Relaxed surfaces of Ca2GeO4 (Pbam)

Miller indices refer to the conventional cell with roughly a = 5.5 Å, b = 9.2 Å, c = 3.1 Å. A slab's termination, or an adsorbate's site, needn't be the most stable one. Unless it was free, the lattice is the bulk crystal's, which may come from another functional.

A (111) slab (16 Ca, 8 Ge and 32 O atoms), relaxed in r2SCAN with the first 26 atoms held:
56
Lattice="6.477 0 0 1.5063 9.7064 0 0 0 24.664" pbc="T T F"
O 6.091 1.397 10.219
Ca 7.075 6.221 10.343
O 6.036 8.455 10.404
Ca 3.846 1.249 10.746
O 4.83 6.06 10.866
Ge 6.703 2.925 11.019
Ge 4.218 7.778 11.019
O 3.605 9.495 11.173
Ca 3.083 4.6 11.293
O 2.399 7.101 11.635
Ca 7.838 9.335 11.696
O 0.838 4.452 11.819
O 4.884 3.161 11.903
O 4.584 0.626 12.845
O 0.538 1.917 12.761
Ca 5.568 5.449 12.968
O 4.53 7.683 13.029
Ca 2.34 0.478 13.371
O 3.324 5.289 13.491
Ge 5.197 2.153 13.645
Ge 2.711 7.007 13.645
O 2.099 8.724 13.798
Ca 1.577 3.829 13.918
O 7.37 6.33 14.26
Ca 6.331 8.564 14.321
O 5.809 3.681 14.445
O 1.136 2.42 7.54
Ca 2.089 7.194 7.722
Ca 5.445 2.07 8.044
O 3.734 3.458 7.953
O 7.654 9.19 8.032
O 6.284 6.963 8.065
O 3.684 0.459 8.385
Ge 2.054 3.507 8.528
Ge 6.02 8.648 8.594
Ca 4.706 5.376 8.66
Ca 1.481 0.463 8.936
O 2.214 5.271 8.935
O 3.75 7.785 9.109
O 6.28 3.944 9.484
O 2.1 2.68 10.195
O 3.322 2.398 14.469
O 5.62 1.134 15.18
O 3.179 6.999 15.555
Ca 3.941 4.615 15.728
O 4.715 9.513 15.729
Ca 2.223 9.408 16.004
Ge 3.369 1.571 16.136
Ge 7.385 6.136 16.07
O 1.739 4.619 16.279
Ca 6.455 3.008 16.62
O 5.752 5.594 16.632
O 7.122 7.821 16.599
O 1.688 1.62 16.711
Ca 4.84 7.59 16.942
O 4.287 2.658 17.124

A (101) slab (16 Ca, 8 Ge and 32 O atoms), relaxed in r2SCAN with the first 22 atoms held:
56
Lattice="6.477 0 0 0 9.3127 0 0 0 26.1603" pbc="T T F"
Ge 0.226 4.656 11.028
Ca 3.846 2.972 11.238
O 0.838 6.347 11.365
O 4.53 0.476 11.614
O 4.884 5.132 11.81
O 2.099 1.691 12.059
Ca 5.568 7.628 12.186
Ge 2.711 0 12.396
Ca 6.331 1.685 12.606
O 3.324 7.622 12.733
O 0.538 4.181 12.983
O 0.893 8.837 13.178
O 4.584 2.965 13.427
Ca 1.577 6.341 13.554
Ge 5.197 4.656 13.764
Ca 2.34 2.972 13.974
O 5.809 6.347 14.101
O 3.024 0.476 14.351
O 3.378 5.132 14.546
O 0.593 1.691 14.795
Ca 4.062 7.628 14.922
Ge 1.205 0 15.132
O 1.125 3.168 7.851
O 3.732 4.148 8.011
Ca 4.598 6.102 8.053
Ca 5.462 2.845 8.416
O 2.289 6.257 8.444
Ge 2.048 4.469 8.516
O 6.146 0.423 9.116
O 3.687 1.51 9.19
O 6.248 5.225 9.246
Ca 0.691 7.587 9.407
Ca 1.487 1.603 9.728
Ge 4.517 0.12 9.831
O 4.742 7.656 9.75
O 2.076 4.184 10.347
O 2.295 8.781 10.589
O 6.124 2.938 10.662
Ca 3.086 6.407 10.798
Ca 4.822 1.751 15.363
O 1.783 7.595 15.499
O 5.613 4.125 15.572
O 5.832 8.84 15.814
Ge 3.391 4.776 16.329
O 3.166 3 16.41
Ca 6.42 6.259 16.433
Ca 0.74 2.93 16.754
O 1.66 0.569 16.914
O 1.762 5.079 17.044
O 4.221 6.166 16.971
Ge 5.86 9.125 17.644
O 5.619 1.601 17.717
Ca 2.446 7.502 17.744
Ca 3.31 1.445 18.108
O 4.176 8.804 18.15
O 0.306 7.824 18.309

A (001) slab (16 Ca, 8 Ge and 32 O atoms), relaxed in r2SCAN with the first 22 atoms held:
56
Lattice="5.6741 0 0 0 9.3127 0 0 0 27.514" pbc="T T F"
O 1.216 0.476 12.195
Ca 3.273 1.685 12.195
Ca 0.435 2.972 12.195
O 4.053 4.181 12.195
O 1.621 5.132 12.195
Ca 5.239 6.341 12.195
Ca 2.402 7.628 12.195
O 4.458 8.837 12.195
Ge 0 0 13.757
O 4.975 1.691 13.757
O 2.138 2.965 13.757
Ge 2.837 4.656 13.757
O 3.536 6.347 13.757
O 0.699 7.622 13.757
O 1.216 0.476 15.319
Ca 3.273 1.685 15.319
Ca 0.435 2.972 15.319
O 4.053 4.181 15.319
O 1.621 5.132 15.319
Ca 5.239 6.341 15.319
Ca 2.402 7.628 15.319
O 4.458 8.837 15.319
O 2.29 3.117 7.417
O 3.384 6.195 7.417
Ge 2.837 4.656 7.991
Ca 3.27 1.575 8.986
Ca 0.532 2.885 8.962
Ca 5.143 6.428 8.962
Ca 2.404 7.738 8.986
O 4.164 4.163 9.146
O 1.51 5.15 9.146
O 1.329 0.526 9.277
O 4.345 8.787 9.277
Ge 0 0 10.536
O 4.969 1.736 10.567
O 2.153 3 10.594
O 3.521 6.313 10.594
O 0.705 7.576 10.567
Ge 2.837 4.656 10.819
Ge 0 0 16.695
O 4.991 1.657 16.92
O 2.132 2.92 16.947
O 3.542 6.393 16.947
O 0.684 7.656 16.92
Ge 2.837 4.656 16.978
O 4.166 4.13 18.237
O 1.508 5.182 18.237
O 1.327 0.494 18.368
O 4.347 8.819 18.368
Ca 0.433 3.081 18.528
Ca 5.241 6.231 18.528
Ca 3.369 1.771 18.552
Ca 2.306 7.542 18.552
Ge 0 0 19.523
O 5.127 1.539 20.097
O 0.547 7.774 20.097

A (011) slab (16 Ca, 8 Ge and 32 O atoms), relaxed in r2SCAN with the first 22 atoms held:
56
Lattice="5.6741 0 0 0 9.8225 0 0 0 26.4602" pbc="T T F"
Ge 0 7.339 11.009
O 1.621 2.879 11.16
Ca 5.239 4.025 11.545
O 4.975 8.943 11.547
O 2.138 0.328 11.952
Ca 2.402 5.246 11.954
O 4.458 6.392 12.338
Ge 2.837 1.932 12.49
O 1.216 7.294 12.641
O 3.536 3.535 13.028
Ca 3.273 8.44 13.025
O 0.699 4.743 13.433
Ca 0.435 9.66 13.435
O 4.053 0.984 13.819
Ge 0 6.346 13.97
O 1.621 1.886 14.122
Ca 5.239 3.032 14.506
O 4.975 7.949 14.508
Ca 2.402 4.252 14.915
O 2.138 9.158 14.913
O 4.458 5.398 15.3
Ge 2.837 0.938 15.451
O 0.639 6.922 7.373
Ca 0.506 2.003 7.517
O 5.211 0.001 8.158
O 4.375 2.93 8.273
O 1.631 3.944 8.289
Ge 0.056 8.194 8.38
Ca 5.303 4.975 8.487
O 2.101 1.405 8.928
Ca 2.352 6.194 8.853
O 4.394 7.411 9.345
Ge 2.884 3.015 9.385
O 1.262 8.279 9.748
Ca 3.326 9.647 9.914
O 3.542 4.641 10.032
O 0.685 5.786 10.379
Ca 0.472 0.961 10.486
O 4.075 1.936 10.949
O 1.238 6.342 15.511
Ca 3.309 7.317 15.974
O 3.523 2.491 16.081
O 0.705 3.637 16.428
Ca 0.489 8.453 16.546
O 4.099 9.821 16.713
O 1.557 0.866 17.116
Ge 0.047 5.263 17.075
O 4.938 6.873 17.532
Ca 5.189 2.083 17.607
Ca 2.466 3.302 17.973
Ge 2.893 0.084 18.08
O 4.468 4.334 18.171
O 1.538 5.348 18.188
O 2.374 8.276 18.302
Ca 3.343 6.275 18.943
O 3.476 1.356 19.087
